Relaxed surfaces of HgCd2SeS2 (Cmc21)

Miller indices refer to the conventional cell with roughly a = 12.8 Å, b = 7.4 Å, c = 7.0 Å. A slab's termination, or an adsorbate's site, needn't be the most stable one. Unless it was free, the lattice is the bulk crystal's, which may come from another functional.

A (100) slab (8 Cd, 4 Hg, 8 S and 4 Se atoms), relaxed in r2SCAN+rVV10 with the first 8 atoms held:
24
Lattice="6.8204 0 0 0 7.2197 0 0 0 24.7749" pbc="T T F"
Hg 0.003 2.333 11.329
Se 2.643 2.373 11.329
Se 6.053 4.846 11.329
Hg 3.413 4.887 11.329
S 6.043 1.182 13.446
S 2.633 6.037 13.446
Cd 3.526 1.168 13.482
Cd 0.116 6.051 13.482
S 2.678 2.306 6.99
S 6.088 4.913 6.99
Cd 0.367 2.812 7.618
Cd 3.777 4.408 7.618
Cd 3.461 1.175 9.086
Cd 0.051 6.045 9.086
S 6.019 1.213 9.167
S 2.608 6.007 9.167
Cd 0.066 2.441 15.513
S 2.624 2.379 15.509
Cd 3.476 4.779 15.513
S 6.034 4.841 15.509
Hg 3.731 0.776 17.173
Hg 0.321 6.443 17.173
Se 6.114 1.465 17.844
Se 2.704 5.754 17.844

A (110) slab (8 Cd, 4 Hg, 8 S and 4 Se atoms), relaxed in r2SCAN+rVV10:
24
Lattice="6.8204 0 0 0 7.2231 0 0 0 24.8094" pbc="T T F"
Se 6.105 3.991 6.921
S 2.589 6.825 6.968
Hg 3.77 4.773 7.545
Cd 0.316 6.22 7.679
Cd 3.438 0.745 9.046
S 5.978 0.567 9.242
Cd 0.06 2.948 9.215
S 2.605 3.117 9.218
Se 2.572 6.651 11.214
S 5.984 4.117 11.304
Cd 3.441 4.147 11.379
Hg 6.716 6.576 11.407
Hg 3.306 0.647 13.403
Cd 0.03 3.076 13.431
S 2.573 3.106 13.506
Se 5.982 0.573 13.595
S 6.015 4.106 15.591
Cd 3.47 4.275 15.594
S 2.568 6.656 15.567
Cd 0.027 6.478 15.763
Cd 3.726 1.003 17.13
Hg 0.36 2.45 17.265
S 6 0.398 17.842
Se 2.695 3.233 17.888

A (310) slab (12 Cd, 6 Hg, 12 S and 6 Se atoms), relaxed in r2SCAN+rVV10:
36
Lattice="6.8204 0 0 0 12.5068 0 0 0 22.8893" pbc="T T F"
Se 2.746 5.141 6.756
S 2.635 9.447 6.872
S 2.645 1.066 6.98
Hg 0.439 5.162 7.767
Cd 0.402 9.426 7.817
Cd 0.412 1.036 7.908
Hg 3.241 7.345 8.07
Cd 3.426 11.483 8.104
Cd 3.429 3.077 8.252
S 5.985 3.106 8.548
Se 5.944 7.29 8.538
S 5.962 11.474 8.485
S 2.546 3.203 10.675
S 2.568 7.282 10.66
Se 2.547 11.416 10.659
Cd 0.009 3.227 10.968
Cd 0.061 7.256 11.044
Hg 6.706 11.398 11.012
Cd 3.471 5.251 11.846
Hg 3.296 1.109 11.877
Cd 3.42 9.28 11.921
Se 5.957 1.091 12.23
S 5.978 5.224 12.23
S 5.956 9.304 12.214
S 2.575 9.401 14.341
S 2.552 1.032 14.404
Se 2.534 5.217 14.351
Cd 0.019 9.43 14.638
Cd 0.016 1.024 14.786
Hg 6.651 5.162 14.819
Cd 3.822 11.471 14.981
Cd 3.812 3.08 15.072
Hg 3.85 7.344 15.122
S 6.055 11.44 15.909
S 6.045 3.06 16.017
Se 6.157 7.365 16.134

A (010) slab (12 Cd, 6 Hg, 12 S and 6 Se atoms), relaxed in r2SCAN+rVV10:
36
Lattice="6.8204 0 0 0 12.5128 0 0 0 22.8731" pbc="T T F"
S 6.026 2.265 6.865
Se 6.174 6.256 6.866
S 6.026 10.248 6.865
Hg 6.594 0 7.535
Cd 3.797 2.107 7.848
Cd 3.797 10.406 7.848
Hg 3.873 6.256 7.87
Cd 0.038 4.169 8.316
Cd 0.038 8.344 8.316
Se 2.438 0 8.445
S 2.591 4.185 8.578
S 2.591 8.327 8.578
Se 6.014 0 10.482
S 5.949 4.155 10.712
S 5.949 8.358 10.712
Hg 3.462 0 11.044
Cd 3.409 4.188 11.014
Cd 3.409 8.325 11.014
Hg 0.052 6.256 11.829
Cd 6.82 2.069 11.859
Cd 6.82 10.444 11.859
S 2.539 2.101 12.161
S 2.539 10.412 12.161
Se 2.604 6.256 12.391
S 6.002 2.071 14.296
S 6.002 10.442 14.296
Se 5.848 6.256 14.428
Cd 3.449 2.087 14.557
Cd 3.449 10.425 14.557
Hg 0.463 0 15.003
Cd 0.387 4.15 15.025
Cd 0.387 8.363 15.025
Hg 3.184 6.256 15.338
Se 2.764 0 16.007
S 2.616 3.992 16.008
S 2.616 8.521 16.008

A (001) slab (8 Cd, 4 Hg, 8 S and 4 Se atoms), relaxed in r2SCAN+rVV10 with the first 9 atoms held:
24
Lattice="7.2231 0 0 3.615 6.2534 0 0 0 28.0208" pbc="T T F"
Se 6.605 1.071 13.127
S 2.994 3.092 13.117
S 6.663 5.209 13.117
Hg 4.253 5.147 13.897
Cd 4.138 1.039 14.01
Cd 7.868 3.191 14.01
S 4.175 1.044 16.527
S 7.844 3.161 16.527
Se 4.233 5.182 16.537
Cd 8.919 5.154 8.469
Se 4.187 5.105 9.346
S 4.157 0.928 9.476
S 7.837 3.157 9.543
Hg 6.579 0.958 10.565
Cd 2.98 3.009 10.61
Cd 6.626 5.165 10.648
Cd 2.941 3.063 17.531
Cd 6.718 5.192 17.53
Hg 6.585 1.121 17.554
S 2.853 3.125 20.03
S 6.772 5.078 20.025
Se 6.8 1.287 20.138
Hg 4.28 5.15 20.138
Cd 4.213 1.056 20.185

A (100) slab (12 Cd, 6 Hg, 12 S and 6 Se atoms), relaxed in r2SCAN+rVV10 with the first 12 atoms held:
36
Lattice="6.8204 0 0 0 7.2197 0 0 0 31.0313" pbc="T T F"
S 6.043 1.182 13.446
S 2.633 6.037 13.446
Cd 3.526 1.168 13.482
Cd 0.116 6.051 13.482
Cd 0.116 2.442 15.432
Cd 3.526 4.778 15.432
S 2.633 2.428 15.467
S 6.043 4.792 15.467
Se 6.053 1.236 17.585
Hg 3.413 1.277 17.585
Hg 0.003 5.943 17.585
Se 2.643 5.983 17.585
S 2.711 2.298 6.937
S 6.122 4.922 6.937
Cd 0.409 2.828 7.575
Cd 3.819 4.392 7.575
Cd 3.505 1.15 9.019
Cd 0.095 6.07 9.019
S 6.06 1.234 9.13
S 2.649 5.986 9.13
Hg 0.006 2.341 11.318
Se 2.675 2.327 11.266
Hg 3.416 4.879 11.318
Se 6.085 4.892 11.266
Cd 0.117 2.456 19.74
Cd 3.527 4.764 19.74
S 2.656 2.381 19.775
S 6.066 4.838 19.775
Cd 3.516 1.135 21.836
S 6.069 1.257 21.796
S 2.659 5.963 21.796
Cd 0.106 6.084 21.836
Hg 0.363 2.852 23.466
Hg 3.774 4.367 23.466
Se 2.733 2.134 24.151
Se 6.143 5.086 24.151

A (110) slab (12 Cd, 6 Hg, 12 S and 6 Se atoms), relaxed in r2SCAN+rVV10 with the first 12 atoms held:
36
Lattice="6.8204 0 0 0 7.2231 0 0 0 31.0628" pbc="T T F"
S 2.633 3.048 13.449
Cd 0.116 3.085 13.443
Hg 3.413 0.638 13.511
Se 6.053 0.618 13.476
S 6.043 4.229 15.497
Cd 3.526 4.253 15.467
Cd 0.116 6.578 15.596
S 2.633 6.602 15.566
Cd 3.526 0.523 17.619
S 6.043 0.561 17.614
Hg 0.003 2.97 17.552
Se 2.643 2.99 17.587
Se 6.183 3.939 6.906
S 2.665 6.803 6.979
Hg 3.862 4.756 7.508
Cd 0.387 6.176 7.64
Cd 3.494 0.705 9.082
S 6.046 0.536 9.192
Cd 0.135 2.912 9.217
S 2.677 3.087 9.182
Cd 3.508 4.122 11.331
S 6.057 4.101 11.291
Hg 0.01 6.536 11.32
Se 2.674 6.636 11.271
Hg 3.42 4.295 19.742
Cd 0.098 6.709 19.732
Se 6.084 4.195 19.792
S 2.646 6.73 19.772
Cd 3.545 0.696 21.845
S 6.087 0.522 21.88
S 2.636 3.072 21.871
Cd 0.084 2.904 21.98
Cd 3.797 4.655 23.423
Hg 0.452 6.076 23.555
S 6.075 4.028 24.084
Se 2.773 6.893 24.157

A (110) slab (8 Cd, 4 Hg, 8 S and 4 Se atoms), relaxed in r2SCAN:
24
Lattice="6.8978 0 0 0 7.3265 0 0 0 24.9564" pbc="T T F"
Se 6.164 4.094 7.035
S 2.618 6.867 7.093
Hg 3.796 4.8 7.665
Cd 0.315 6.328 7.772
Cd 3.486 0.731 9.144
S 6.048 0.598 9.317
Cd 0.067 2.989 9.299
S 2.633 3.113 9.315
Se 2.602 6.712 11.308
S 6.054 4.202 11.379
Cd 3.493 4.197 11.457
Hg 6.803 6.672 11.476
Hg 3.354 0.655 13.48
Cd 0.044 3.13 13.499
Se 6.051 0.614 13.648
S 2.605 3.124 13.577
S 6.082 4.213 15.642
S 2.599 6.728 15.64
Cd 3.516 4.337 15.657
Cd 0.037 6.595 15.812
Cd 3.764 0.998 17.184
Hg 0.347 2.526 17.291
S 6.067 0.459 17.864
Se 2.715 3.233 17.922

A (110) slab with CO added as an adsorbate (1 C, 8 Cd, 4 Hg, 1 O, 8 S and 4 Se atoms), relaxed in r2SCAN with the first 12 atoms held:
26
Lattice="6.8978 0 0 0 7.3265 0 0 0 24.9564" pbc="T T F"
Se 6.164 4.094 5.785
S 2.618 6.867 5.843
Hg 3.796 4.8 6.415
Cd 0.315 6.328 6.522
Cd 3.486 0.731 7.894
Cd 0.067 2.989 8.049
S 6.048 0.598 8.067
S 2.633 3.113 8.065
S 6.054 4.202 10.129
Se 2.602 6.712 10.058
Cd 3.493 4.197 10.207
Hg 6.803 6.672 10.226
Hg 3.349 0.647 12.241
Cd 0.044 3.131 12.246
S 2.603 3.118 12.324
Se 6.049 0.618 12.397
S 6.073 4.223 14.389
Cd 3.503 4.315 14.409
S 2.602 6.718 14.385
Cd 0.041 6.606 14.554
Hg 0.321 2.548 16.013
Cd 3.695 0.885 16.102
S 6.089 0.459 16.629
Se 2.702 3.222 16.676
C 2.594 6.968 18.176
O 2.147 6.578 19.129

A (110) slab with H added as an adsorbate (8 Cd, 1 H, 4 Hg, 8 S and 4 Se atoms), relaxed in RPBE with the first 16 atoms held:
25
Lattice="7.0657 0 0 0 7.5012 0 0 0 25.2041" pbc="T T F"
Se 6.307 4.223 5.782
S 2.672 7.011 5.862
Hg 3.876 4.895 6.388
Cd 0.299 6.52 6.489
Cd 3.57 0.742 7.946
S 6.198 0.626 8.097
Cd 0.071 3.075 8.091
S 2.698 3.176 8.109
S 6.207 4.308 10.231
Se 2.677 6.865 10.171
Cd 3.583 4.282 10.303
Hg 6.984 6.842 10.315
Hg 3.451 0.66 12.389
Cd 0.05 3.219 12.401
Se 6.21 0.636 12.533
S 2.674 3.193 12.473
S 6.058 4.602 14.354
Cd 3.342 4.373 14.705
S 2.675 6.903 14.671
Cd 0.098 7.037 14.833
H 6.46 3.918 15.457
Cd 3.939 0.861 16.371
S 6.207 0.102 17.098
Se 3.081 3.23 17.106
Hg 0.488 2.342 17.349

A (110) slab with H added as an adsorbate (8 Cd, 1 H, 4 Hg, 8 S and 4 Se atoms, net moment 0.8 μB), relaxed in RPBE with the first 16 atoms held:
25
Lattice="7.0657 0 0 0 7.5012 0 0 0 25.2041" pbc="T T F"
Se 6.307 4.223 5.782
S 2.672 7.011 5.862
Hg 3.876 4.895 6.388
Cd 0.299 6.52 6.489
Cd 3.57 0.742 7.946
S 6.198 0.626 8.097
Cd 0.071 3.075 8.091
S 2.698 3.176 8.109
S 6.207 4.308 10.231
Se 2.677 6.865 10.171
Cd 3.583 4.282 10.303
Hg 6.984 6.842 10.315
Hg 3.451 0.66 12.389
Cd 0.05 3.219 12.401
Se 6.21 0.636 12.533
S 2.674 3.193 12.473
S 6.065 4.591 14.366
Cd 3.331 4.39 14.701
S 2.677 6.922 14.657
Cd 0.102 7.04 14.842
H 6.479 3.906 15.462
Cd 3.946 0.885 16.369
S 6.181 0.06 17.102
Se 3.063 3.241 17.086
Hg 0.489 2.284 17.504

A (110) slab with H added as an adsorbate (8 Cd, 1 H, 4 Hg, 8 S and 4 Se atoms), relaxed in RPBE with the first 16 atoms held:
25
Lattice="7.0657 0 0 0 7.5012 0 0 0 25.2041" pbc="T T F"
Se 6.307 4.223 5.782
S 2.672 7.011 5.862
Hg 3.876 4.895 6.388
Cd 0.299 6.52 6.489
Cd 3.57 0.742 7.946
S 6.198 0.626 8.097
Cd 0.071 3.075 8.091
S 2.698 3.176 8.109
S 6.207 4.308 10.231
Se 2.677 6.865 10.171
Cd 3.583 4.282 10.303
Hg 6.984 6.842 10.315
Hg 3.451 0.66 12.389
Cd 0.05 3.219 12.401
Se 6.21 0.636 12.533
S 2.674 3.193 12.473
S 6.217 4.326 14.528
Cd 3.615 4.369 14.635
S 2.635 6.833 14.604
Cd 0.02 6.733 14.674
Cd 3.744 0.867 16.269
Hg 0.361 3.35 16.898
S 6.074 7.5 17.002
Se 3.164 3.258 17.062
H 5.679 6.232 17.28

A (110) slab with H added as an adsorbate (8 Cd, 1 H, 4 Hg, 8 S and 4 Se atoms, net moment 0.8 μB), relaxed in RPBE with the first 16 atoms held:
25
Lattice="7.0657 0 0 0 7.5012 0 0 0 25.2041" pbc="T T F"
Se 6.307 4.223 5.782
S 2.672 7.011 5.862
Hg 3.876 4.895 6.388
Cd 0.299 6.52 6.489
Cd 3.57 0.742 7.946
S 6.198 0.626 8.097
Cd 0.071 3.075 8.091
S 2.698 3.176 8.109
S 6.207 4.308 10.231
Se 2.677 6.865 10.171
Cd 3.583 4.282 10.303
Hg 6.984 6.842 10.315
Hg 3.451 0.66 12.389
Cd 0.05 3.219 12.401
Se 6.21 0.636 12.533
S 2.674 3.193 12.473
Cd 3.693 4.463 14.493
S 6.252 4.376 14.569
S 2.633 6.843 14.59
Cd 0.002 6.822 14.807
Cd 3.916 0.718 16.253
Se 2.788 3.098 16.76
S 6.21 0.256 17.036
Hg 6.69 2.905 16.964
H 3.882 3.55 17.662

A (110) slab (8 Cd, 4 Hg, 8 S and 4 Se atoms), relaxed in RPBE with the first 16 atoms held:
24
Lattice="7.0657 0 0 0 7.5012 0 0 0 25.2041" pbc="T T F"
Se 6.307 4.223 5.782
S 2.672 7.011 5.862
Hg 3.876 4.895 6.388
Cd 0.299 6.52 6.489
Cd 3.57 0.742 7.946
S 6.198 0.626 8.097
Cd 0.071 3.075 8.091
S 2.698 3.176 8.109
S 6.207 4.308 10.231
Se 2.677 6.865 10.171
Cd 3.583 4.282 10.303
Hg 6.984 6.842 10.315
Hg 3.451 0.66 12.389
Cd 0.05 3.219 12.401
Se 6.21 0.636 12.533
S 2.674 3.193 12.473
S 6.227 4.325 14.591
Cd 3.597 4.419 14.619
S 2.662 6.87 14.6
Cd 0.034 6.758 14.758
Cd 3.83 0.974 16.21
Hg 0.341 2.61 16.296
S 6.206 0.492 16.837
Se 2.771 3.269 16.922
